Relaxed crystal structures

Li3Ni2TiO6 (C2), relaxed in r2SCAN+U:
{"group": "C2", "cell": {"a": 5.089, "b": 8.627, "c": 5.126, "beta": 110.37}, "sites": [["Ti", "2a", 0, 0, 0], ["Ni", "2a", 0, 0.3248, 0], ["Ni", "2a", 0, 0.6606, 0], ["Li", "2b", 0, 0.1613, 0.5], ["Li", "2b", 0, 0.4955, 0.5], ["Li", "2b", 0, 0.8094, 0.5], ["O", "4c", 0.7442, 0.0019, 0.2205], ["O", "4c", 0.2394, 0.1502, 0.2417], ["O", "4c", 0.2242, 0.8229, 0.2239]]}

LiMg3NiO5 (Cm), relaxed in r2SCAN+U:
{"group": "Im", "cell": {"a": 6.509, "b": 4.225, "c": 6.452, "beta": 90}, "sites": [["Ni", "2a", 0, 0, 0], ["Li", "2a", 0.6109, 0, 0.7897], ["Mg", "2a", 0.3979, 0, 0.1983], ["Mg", "2a", 0.8013, 0, 0.4006], ["Mg", "2a", 0.2091, 0, 0.5934], ["O", "2a", 0.0928, 0, 0.2853], ["O", "2a", 0.916, 0, 0.7048], ["O", "2a", 0.7175, 0, 0.0934], ["O", "2a", 0.2794, 0, 0.909], ["O", "2a", 0.5007, 0, 0.4922]]}

LiNiSi2O6 (P21/c), relaxed in r2SCAN+U:
{"group": "P2_1/c", "cell": {"a": 9.5, "b": 8.568, "c": 5.205, "beta": 110.46}, "sites": [["Li", "4e", 0.2451, 0.0041, 0.2239], ["Ni", "4e", 0.2504, 0.6567, 0.2367], ["Si", "4e", 0.0449, 0.3403, 0.2743], ["Si", "4e", 0.5551, 0.8424, 0.2314], ["O", "4e", 0.8581, 0.3262, 0.1598], ["O", "4e", 0.3707, 0.8441, 0.1206], ["O", "4e", 0.1059, 0.514, 0.3097], ["O", "4e", 0.6331, 0.006, 0.3569], ["O", "4e", 0.108, 0.2655, 0.5805], ["O", "4e", 0.6084, 0.7173, 0.4839]]}

LiMg2NiO4 (C2/m), relaxed in r2SCAN+U:
{"group": "C2/m", "cell": {"a": 5.886, "b": 8.158, "c": 2.948, "beta": 91.35}, "sites": [["Li", "2a", 0, 0, 0], ["Mg", "4f", 0.25, 0.25, 0.5], ["Ni", "2b", 0, 0.5, 0], ["O", "4g", 0, 0.2636, 0], ["O", "4i", 0.263, 0, 0.5407]]}

LiMg2NiO4 (Cmce), relaxed in r2SCAN+U:
{"group": "Cmce", "cell": {"a": 8.253, "b": 5.843, "c": 5.843}, "sites": [["Ni", "4a", 0, 0, 0], ["Li", "4b", 0.5, 0, 0], ["Mg", "8e", 0.25, 0.2482, 0.25], ["O", "8d", 0.2311, 0, 0], ["O", "8f", 0, 0.2357, 0.2357]]}

Li2Mg3Ni2AlO8 (P-1), relaxed in r2SCAN+U:
{"group": "P-1", "cell": {"a": 5.821, "b": 5.843, "c": 5.83, "alpha": 59.56, "beta": 60.25, "gamma": 60.5}, "sites": [["Ni", "1a", 0, 0, 0], ["Al", "1b", 0, 0, 0.5], ["Li", "1h", 0.5, 0.5, 0.5], ["Li", "1e", 0.5, 0.5, 0], ["Ni", "1d", 0.5, 0, 0], ["Mg", "1c", 0, 0.5, 0], ["Mg", "1f", 0.5, 0, 0.5], ["Mg", "1g", 0, 0.5, 0.5], ["O", "2i", 0.7613, 0.2388, 0.2732], ["O", "2i", 0.2178, 0.781, 0.2506], ["O", "2i", 0.2325, 0.2347, 0.7653], ["O", "2i", 0.2346, 0.2381, 0.2651]]}

LiMgNiO3 (Cm), relaxed in r2SCAN+U:
{"group": "Cm", "cell": {"a": 9.266, "b": 4.044, "c": 5.837, "beta": 108.97}, "sites": [["Li", "2a", 0, 0, 0], ["Li", "2a", 0.0094, 0, 0.5039], ["Mg", "2a", 0.3259, 0, 0.6662], ["Mg", "2a", 0.3273, 0, 0.1645], ["Ni", "2a", 0.6517, 0, 0.8272], ["Ni", "2a", 0.6541, 0, 0.327], ["O", "2a", 0.1625, 0, 0.8323], ["O", "2a", 0.1639, 0, 0.3318], ["O", "2a", 0.4953, 0, 0.5122], ["O", "2a", 0.5019, 0, 0.9905], ["O", "2a", 0.7991, 0, 0.6665], ["O", "2a", 0.8072, 0, 0.1365]]}
